Relaxed structures: amorphous Zr49Si35Hf16 oxide

A learned potential made each cell by melting and quenching, and DFT then relaxed it at 0 K.

A cell of the glass, with its volume free (Hf5O66Si12Zr16), relaxed in r2SCAN+rVV10:
99
Lattice="10.7824 0 0 0 10.7824 0 0 0 10.7824" pbc="T T T"
O 1.886 1.505 0.046
O 9.359 3.313 0.156
O 1.193 4.819 0.176
O 3.646 5.896 0.266
Zr 5.944 10.602 0.348
O 3.87 3.184 0.437
O 6.263 5.04 0.483
O 2.617 9.892 0.633
Si 7.305 6.253 0.776
O 9.5 8.21 0.939
Si 1.659 0.298 1.147
O 5.234 8.768 1.06
Zr 5.822 3.132 1.244
Zr 3.265 8.147 1.201
O 8.73 5.731 1.349
O 0.113 10.769 1.331
Zr 10.358 4.406 1.384
Hf 2.817 4.55 1.639
Zr 9.058 10.187 1.648
O 5.557 1.28 1.946
O 6.965 7.231 2.056
O 2.524 6.414 2.362
O 1.195 3.664 2.453
O 6.743 9.959 2.536
O 2.228 0.829 2.572
O 8.591 1.089 2.616
O 4.494 4.137 2.695
Si 6.032 8.475 2.729
O 7.108 3.339 2.843
O 0.035 6.418 2.888
O 1.897 8.688 2.883
Zr 8.91 7.107 3.232
O 4.493 8.19 3.221
Si 1.411 7.191 3.281
O 9.673 3.899 3.384
O 9.062 9.09 3.403
Zr 6.886 1.157 3.543
Si 8.136 3.987 3.95
Si 2.449 0.798 4.149
O 7.863 5.57 4.212
O 6.828 8.042 4.306
O 3.731 10.622 4.533
O 5.238 2.006 4.638
O 2.591 2.346 4.59
Zr 0.755 3.72 4.551
O 2.46 4.855 4.564
Zr 4.259 3.791 4.701
O 1.71 7.268 4.876
Hf 3.407 8.528 4.972
O 1.346 0.077 5.109
O 7.952 2.979 5.224
O 6.871 0.034 5.296
O 9.587 7.507 5.266
O 9.601 0.04 5.425
Zr 8.356 9.35 5.443
O 4.259 6.65 5.453
O 0.103 2.313 5.744
O 5.846 4.676 5.737
O 0.231 5.159 5.908
Zr 6.237 6.721 5.929
Si 0.133 0.735 5.995
Hf 4.997 0.471 6.06
O 5.032 9.124 6.172
Hf 2.366 5.956 6.43
O 3.426 3.986 6.646
O 7.747 7.966 6.869
O 2.736 8.053 6.918
Hf 7.145 3.603 6.983
O 8.018 5.412 7.045
Zr 9.748 6.456 6.973
O 5.403 2.254 7.213
O 3.681 0.084 7.498
O 0.246 0.423 7.589
Si 4.31 3.337 7.848
O 0.857 6.336 7.947
O 8.669 10.027 7.903
O 5.637 7.282 7.974
Zr 4.067 9.032 8.108
O 3.377 5.732 8.326
O 8.197 2.984 8.507
O 5.493 4.289 8.532
Si 9.936 10.707 8.679
O 3.188 2.722 8.823
Zr 7.447 8.586 8.83
O 9.456 7.442 9.093
O 5.824 9.694 9.136
Zr 5.063 6.067 9.518
Zr 1.936 6.224 9.645
O 10.656 9.626 9.642
O 9.449 1.078 9.698
O 3.531 7.883 9.775
Si 8.492 2.35 9.953
O 4.463 0.865 10.243
Si 3.32 1.961 10.241
O 6.99 7.048 10.185
Si 10.32 8.182 10.316
O 7.072 2.021 10.716
O 1.002 7.604 10.735
O 7.803 9.941 10.735

A cell of the glass, with its volume free (Hf6O66Si11Zr16), relaxed in r2SCAN+rVV10:
99
Lattice="10.7155 0 0 0 10.7155 0 0 0 10.7155" pbc="T T T"
O 7.442 1.698 0.052
Zr 9.053 10.023 0.078
Si 0.614 3.455 0.215
O 4.219 9.078 0.197
O 9.653 3.779 0.499
O 1.424 4.851 0.476
O 1.699 7.674 0.525
Si 0.846 6.321 0.802
O 4.699 1.985 1.121
O 9.639 0.956 1.186
O 1.222 2.37 1.187
O 1.468 10.257 1.426
Zr 6.159 5.611 1.574
O 8.282 6.068 1.696
O 9.775 8.683 1.661
O 7.46 3.736 1.834
Si 8.864 4.53 1.8
O 7.677 10.098 1.933
O 6.442 7.805 1.975
Zr 7.776 1.372 2.109
O 4.409 6.506 2.1
Zr 4.566 8.648 2.198
O 0.541 6.47 2.399
Zr 0.445 1.133 2.588
Si 4.821 2.617 2.601
O 4.889 4.222 2.606
Zr 1.056 8.532 2.574
Zr 8.218 8.133 2.74
O 9.884 4.3 3
O 2.837 8.141 3.124
O 6.16 1.889 3.257
O 4.636 10.185 3.381
O 9.116 1.716 3.617
O 3.753 2.147 3.713
O 6.425 5.91 3.881
O 0.627 10.144 3.942
O 1.258 2.146 3.993
Zr 4.167 5.799 4.053
O 2.191 4.995 4.296
Zr 0.192 5.447 4.306
O 8.907 6.467 4.371
O 0.556 7.788 4.74
O 8.826 8.947 4.657
Zr 5.151 0.754 4.841
O 6.776 10.306 4.893
O 4.657 7.498 5.013
Si 7.512 5.804 5.066
Zr 2.482 3.07 5.175
Si 0.973 9.298 5.304
Hf 8.68 2.503 5.431
O 10.563 3.665 5.423
O 4.534 4.37 5.426
O 7.687 4.295 5.6
Si 8.09 10.011 5.698
O 2.449 9.628 5.786
O 6.683 2.028 5.891
O 9.076 0.547 6.051
O 3.989 2.037 6.152
Hf 9.478 7.618 6.201
O 10.539 5.91 6.37
O 7.518 6.779 6.39
Zr 3.982 8.516 6.517
O 0.038 9.433 6.652
O 4.631 10.475 6.651
O 1.436 1.832 6.809
Hf 5.57 3.395 6.882
O 2.761 7.037 7.098
O 8.013 9.125 7.066
O 2.27 4.396 7.186
O 9.52 2.497 7.411
Zr 0.225 4.039 7.398
Hf 10.64 0.634 7.662
Zr 3.308 0.94 7.771
O 5.692 5.194 7.871
Si 2.498 5.789 8.036
O 9.311 7.314 8.321
O 5.362 8.478 8.298
O 4.306 2.639 8.469
Hf 7.24 7.746 8.519
O 6.969 2.913 8.562
O 3.148 9.41 8.622
O 9.333 4.768 8.697
O 0.952 5.894 8.674
O 1.549 0.501 8.935
Si 10.091 6.149 9.106
O 9.333 0.754 9.183
O 4.953 0.327 9.328
O 3.576 5.76 9.257
Hf 8.749 2.694 9.404
O 0.411 3.038 9.374
Si 5.195 5.453 9.373
Si 4.61 9.457 9.393
O 10.626 9.265 9.767
O 7.576 9.037 9.893
O 6.223 6.578 10.015
Zr 5.562 2.231 10.059
Zr 1.731 9.587 10.237
O 5.424 4.328 10.548
O 10.169 6.457 10.671

A cell of the glass, with its volume free (Hf5O68Si12Zr17), relaxed in r2SCAN+rVV10:
102
Lattice="10.7817 0 0 0 10.7817 0 0 0 10.7817" pbc="T T T"
Si 7.361 7.29 0.228
Zr 1.691 8.613 0.23
O 7.084 3.322 0.265
O 5.796 7.645 0.34
O 1.407 1.64 0.418
O 4.064 3.571 0.403
O 3.052 10.255 0.442
O 7.848 5.828 0.71
O 0.879 6.652 0.806
O 10.76 9.35 0.814
O 0.765 4.133 0.935
O 8.249 8.383 1.111
O 4.547 1.225 1.282
O 4.93 5.588 1.268
O 7.938 1.402 1.467
Hf 9.829 5.451 1.489
Si 1.231 2.727 1.595
Si 7.564 2.956 1.806
O 2.837 7.828 1.786
O 5.028 9.471 1.799
Si 3.888 10.633 1.828
O 8.886 3.836 2.135
Zr 4.736 7.367 2.393
O 2.622 2.811 2.49
Hf 4.424 3.967 2.503
O 0.168 2.282 2.736
O 6.31 3.324 2.734
O 9.976 7.065 2.739
Zr 1.44 6.755 3.084
O 2.913 10.713 3.088
O 6.745 7.732 3.201
O 0.22 4.937 3.285
O 3.182 5.516 3.261
Zr 8.686 8.479 3.256
Si 0.026 3.463 3.874
O 5.453 5.839 3.879
O 1.124 8.468 3.92
O 8.69 10.243 4.143
Hf 2.672 1.623 4.346
O 4.451 2.736 4.307
O 7.939 5.491 4.3
O 3.869 8.006 4.301
O 6.733 1.165 4.483
Si 6.841 6.678 4.534
O 1.168 0.275 4.894
O 1.226 3.073 4.917
O 9.567 3.073 4.862
Zr 2.544 9.402 4.996
Si 5.814 2.313 5.127
O 8.107 7.772 5.201
O 3.848 0.211 5.317
Si 7.76 0.172 5.28
O 1.791 6.169 5.297
Zr 3.963 6.114 5.364
O 6.625 3.616 5.703
Zr 8.554 4.549 5.855
Zr 10.681 1.376 5.997
O 6.047 6.811 6.021
O 10.09 5.789 6.223
O 6.893 9.937 6.23
O 8.753 0.992 6.254
O 2.552 1.928 6.446
Si 0.752 6.411 6.53
O 5.365 1.821 6.635
O 3.971 4.452 6.556
O 0.71 8.071 6.687
O 3.562 7.014 7.14
Zr 7.269 8.251 7.127
O 3.165 9.507 7.145
Hf 3.82 0.698 7.38
O 0.238 2.662 7.49
Zr 2.31 3.619 7.465
O 0.271 10.678 7.461
Zr 5.745 3.69 7.694
O 7.709 4.886 7.705
Si 10.754 9.108 7.712
O 9.139 8.918 7.786
O 1.277 5.573 7.861
Si 3.857 8.289 8.012
O 5.474 8.601 8.267
O 3.974 2.817 8.538
O 6.983 2.558 8.729
O 2.22 0.901 8.852
O 0.395 8.611 9.226
O 4.743 0.426 9.263
Zr 0.319 1.629 9.265
O 1.665 3.426 9.414
O 5.676 4.997 9.425
O 7.898 7.562 9.493
O 3.359 8.443 9.551
Zr 8.1 4.466 9.67
O 9.58 0.328 9.779
O 9.387 2.821 9.794
Hf 1.174 5.281 9.992
O 3.142 5.74 10.031
O 9.901 5.402 10.114
Zr 7.81 1.408 10.222
Zr 9.263 9.19 10.205
O 7.155 10.18 10.152
Zr 3.435 1.729 10.322
Zr 5.21 9.529 10.322
Si 4.496 5.045 10.544

A cell of the glass, with its volume free (Hf5O66Si12Zr16), relaxed in r2SCAN+rVV10:
99
Lattice="11.0365 0 0 0 11.0365 0 0 0 11.0365" pbc="T T T"
O 10.287 3.298 0.346
O 8.089 4.92 0.397
O 10.508 0.687 0.466
Si 6.496 5.11 0.7
O 4.184 9.841 0.868
O 7.402 0.363 0.979
O 10.232 6.031 1.029
Zr 0.892 2.25 1.057
O 5.822 3.812 1.377
O 10.69 8.735 1.365
O 1.963 0.301 1.534
O 6.299 6.454 1.591
O 4.437 1.291 1.723
O 8.254 2.635 1.698
Si 3.552 10.977 1.807
O 7.329 8.832 1.862
Zr 9.491 4.294 1.966
Si 10.691 7.267 1.993
Zr 6.264 2.068 2.088
Si 7.622 10.365 2.213
Hf 11.007 10.533 2.154
O 1.048 3.89 2.307
O 1.123 6.889 2.587
O 11.007 1.521 2.869
O 9.079 10.548 2.966
O 7.939 5.136 3.106
Zr 7.259 7.212 3.141
Hf 1.967 5.299 3.32
O 3.941 5.453 3.273
O 9.63 7.195 3.33
O 3.689 10.349 3.344
O 6.565 0.034 3.351
O 5.185 7.84 3.777
O 0.853 9.984 3.857
O 6.189 2.839 4.001
O 9.985 4.105 4.088
O 8.707 1.923 4.382
Si 4.717 6.348 4.361
O 7.362 9.073 4.574
Hf 5.435 9.719 4.569
Zr 10.723 2.201 4.705
Zr 7.924 3.879 4.715
O 1.798 1.675 4.846
O 6.184 5.832 4.868
Zr 2.317 10.771 4.851
O 1.043 5.482 5.014
Zr 10.278 6.256 5.124
Zr 8.393 10.982 5.075
O 4.558 0.449 5.416
O 3.687 6.59 5.565
Hf 5.366 2.276 5.726
O 10.305 0.37 5.816
O 3.6 3.108 5.791
O 8.584 5.471 5.872
O 3.301 9.327 6.026
O 7.173 1.078 6.214
O 0.734 3.039 6.427
Si 2.296 2.384 6.497
O 6.696 3.666 6.596
O 10.484 7.513 6.59
O 5.834 9.747 6.664
O 9.355 2.832 6.87
O 2.47 0.73 6.963
O 8.492 9.946 6.996
Zr 6.878 5.796 7.145
O 7.265 7.676 7.085
Zr 3.313 7.572 7.231
Si 7.142 9.19 7.543
Hf 4.177 10.786 7.468
O 5.293 1.65 7.81
Si 10.745 3.034 7.77
Zr 10.201 10.948 7.868
Zr 7.671 2.218 8
O 2.555 3.037 8.028
O 1.595 7.189 7.969
O 4.879 6.311 8.065
Si 0.05 7.717 8.107
O 0.118 9.327 8.393
O 0.064 1.607 8.458
O 3.869 9.084 8.528
O 10.932 4.402 8.56
O 7.975 5.426 8.641
O 8.657 0.622 8.956
O 6.706 9.345 9.097
O 10.259 6.963 9.251
O 8.819 3.12 9.406
Si 5.178 1.66 9.483
Si 2.882 3.517 9.503
O 4.515 0.181 9.561
O 3.155 5.115 9.642
Si 4.524 5.977 9.661
Zr 9.547 5.174 9.842
O 6.679 1.928 9.96
O 4.277 2.844 9.991
Zr 5.012 9.191 10.245
O 5.789 5.223 10.274
O 4.337 7.358 10.448
O 1.846 2.992 10.593
Zr 8.837 1.711 10.895

A cell of the glass, with its volume free (Hf6O66Si11Zr16), relaxed in r2SCAN+rVV10:
99
Lattice="10.8749 0 0 0 10.8749 0 0 0 10.8749" pbc="T T T"
O 7.375 5.791 0.053
O 2.691 1.568 0.272
O 2.116 9.593 0.254
O 9.931 5.844 0.434
Zr 8.49 7.53 0.424
O 9.951 0.355 0.525
Si 0.684 5.821 0.585
O 1.241 7.341 0.746
Hf 0.245 9.365 0.813
Hf 3.289 7.885 1.125
O 4.416 9.595 1.106
O 4.551 4.433 1.217
Hf 6.215 10.495 1.181
O 5.207 7.068 1.347
O 7.264 8.712 1.448
O 7.596 0.998 1.502
Zr 2.899 0.106 1.619
Zr 8.519 4.584 1.597
Si 9.147 1.14 1.729
O 9.506 2.746 1.827
O 4.881 1.118 1.902
O 0.99 5.024 1.986
O 9.907 8.209 1.96
O 6.849 3.768 2.21
O 8.088 6.512 2.322
O 0.858 10.636 2.329
Si 5.341 4.228 2.597
O 3.04 6.507 2.774
O 2.658 9.048 2.825
Zr 6.38 7.646 2.968
Si 1.729 5.723 3.231
O 9.522 0.774 3.29
Si 4.681 1.584 3.437
O 9.426 4.76 3.447
O 6.304 9.855 3.382
O 4.472 3.18 3.511
O 1.086 2.542 3.581
O 5.568 5.53 3.6
O 3.437 0.561 3.779
Zr 9.544 6.977 3.816
Hf 9.964 2.788 3.964
O 0.671 6.525 4.145
O 4.798 7.984 4.122
Zr 0.153 10.487 4.264
O 5.97 1.34 4.373
O 2.447 4.717 4.36
Hf 3.395 9.371 4.569
O 7.716 7.528 4.657
O 10.397 8.702 4.743
Si 6.394 10.702 4.755
Si 1.674 3.338 4.864
Zr 4.133 6.207 4.924
O 0.222 3.893 5.448
O 8.617 2.796 5.46
O 2.718 7.646 5.493
O 10.807 1.08 5.625
O 1.824 10.201 5.638
O 7.732 10.727 5.601
O 5.046 10.243 5.747
O 2.476 2.487 5.927
O 9.68 6.363 6.028
O 5.51 7.099 6.357
Zr 0.73 7.351 6.351
Zr 7.483 7.015 6.633
O 4.101 5.076 6.661
Zr 9.542 4.289 6.75
Zr 1.553 0.959 6.905
Hf 7.999 1.396 6.926
O 7.578 5.036 7.048
O 6.355 2.495 7.062
Si 4.734 10.431 7.394
Zr 5.665 4.255 7.607
O 10.771 8.605 7.605
O 9.575 2.453 7.737
O 1.97 6.693 7.721
O 3.652 0.726 7.782
O 4.158 9.036 7.91
O 6.239 10.81 7.892
Zr 3.901 7.052 8.042
O 9.094 10.591 8.129
O 10.847 4.757 8.151
O 8.219 8.04 8.184
Si 9.474 9.054 8.452
O 2.054 3.016 8.647
O 0.741 0.554 8.656
O 5.689 6.071 8.691
O 7.782 1.545 9.211
Si 0.85 3.942 9.254
Si 6.672 0.392 9.415
Zr 9.963 1.311 9.427
O 4.847 3.733 9.421
Zr 3.662 2.063 9.572
O 10.703 3.011 10.12
O 3.737 6.954 10.134
O 9.819 8.776 10.094
O 5.334 0.893 10.183
O 1.46 5.051 10.285
O 7.118 9.994 10.271
Zr 5.303 5.66 10.679

A cell of the glass, with its volume free (Hf5O68Si12Zr17), relaxed in r2SCAN+rVV10:
102
Lattice="10.8427 0 0 0 10.8427 0 0 0 10.8427" pbc="T T T"
O 6.631 6.385 0.091
O 0.262 2.121 0.362
Zr 1.863 5.666 0.431
O 1.058 9.254 0.601
O 4.061 2.31 0.724
Zr 9.466 3.272 0.849
O 7.425 8.63 0.911
Zr 5.14 5.452 1.025
Hf 2.068 2.74 1.347
O 1.959 0.742 1.549
O 0.616 4.291 1.548
Zr 5.348 9.014 1.504
O 3.245 4.706 1.594
O 0.896 6.869 1.647
O 8.381 1.724 1.681
O 8.648 4.788 1.745
Zr 8.624 10.196 1.728
Zr 6.176 1.979 1.789
Si 0.489 8.401 1.831
O 6.538 10.709 1.931
O 6.122 4.021 2.039
O 9.789 8.624 2.179
O 4.895 7.162 2.323
O 3.943 10.09 2.496
O 10.377 0.367 2.555
O 1.371 8.958 3.225
Zr 1.384 0.295 3.381
O 1.886 2.679 3.375
O 9.897 3.33 3.44
O 4.948 1.616 3.497
Hf 7.89 4.572 3.583
Zr 0.578 4.719 3.673
Si 4.379 0.132 3.774
O 7.309 2.51 3.822
Zr 9.245 1.533 3.923
O 6.633 6.004 3.94
O 8.466 10.336 4.106
O 1.327 6.533 4.182
O 3.663 4.618 4.324
Zr 4.708 6.263 4.347
O 9.615 5.611 4.406
Si 1.817 7.999 4.541
O 5.404 9.935 4.525
O 3.05 0.518 4.671
O 3.429 7.892 4.918
O 0.261 1.068 4.953
O 9.692 8.134 5.068
Zr 2.953 2.957 5.175
Si 8.858 9.461 5.407
O 1.238 4.024 5.498
Si 9.698 6.64 5.686
Zr 6.662 2.333 5.807
O 7.684 4.114 5.791
O 1.396 8.913 5.821
O 8.762 1.727 5.911
O 7.402 8.921 6.045
Si 6.039 9.876 6.005
O 4.786 3.127 6.206
O 5.293 6.06 6.293
O 6.283 0.495 6.509
O 0.191 6.274 6.532
O 8.414 6.436 6.663
O 9.524 10.243 6.663
Hf 10.558 1.365 6.875
O 5.175 8.854 6.921
Zr 3.078 9.022 6.935
O 1.853 2.07 7.163
O 3.433 0.047 7.348
O 10.258 3.29 7.424
Zr 0.908 4.746 7.543
Zr 6.597 7.235 7.472
O 2.918 4.854 7.591
Hf 8.378 4.364 7.681
Zr 4.874 4.612 7.785
O 6.861 2.857 7.969
Si 2.869 1.285 8.204
O 6.808 5.411 8.33
O 10.282 8.214 8.599
O 10.761 0.362 8.652
O 4.042 2.374 8.681
O 9.785 5.42 8.651
O 4.905 6.924 8.659
O 2.762 8.376 8.744
O 7.873 0.615 8.836
Zr 9.136 9.9 8.762
O 7.573 8.229 9.127
Si 10.288 6.803 9.344
Si 7.377 2.051 9.351
O 0.975 6.193 9.509
O 2.309 0.779 9.614
Si 3.975 7.786 9.654
O 8.583 3.12 9.781
O 4.858 4.375 9.971
Si 3.878 3.091 10.15
O 2.32 3.665 10.247
O 4.736 8.964 10.488
O 6.369 1.956 10.587
O 9.297 6.967 10.65
Si 7.746 7.487 10.626
Hf 0.71 0.224 10.655
O 9.517 10.353 10.749
O 3.523 6.726 10.804
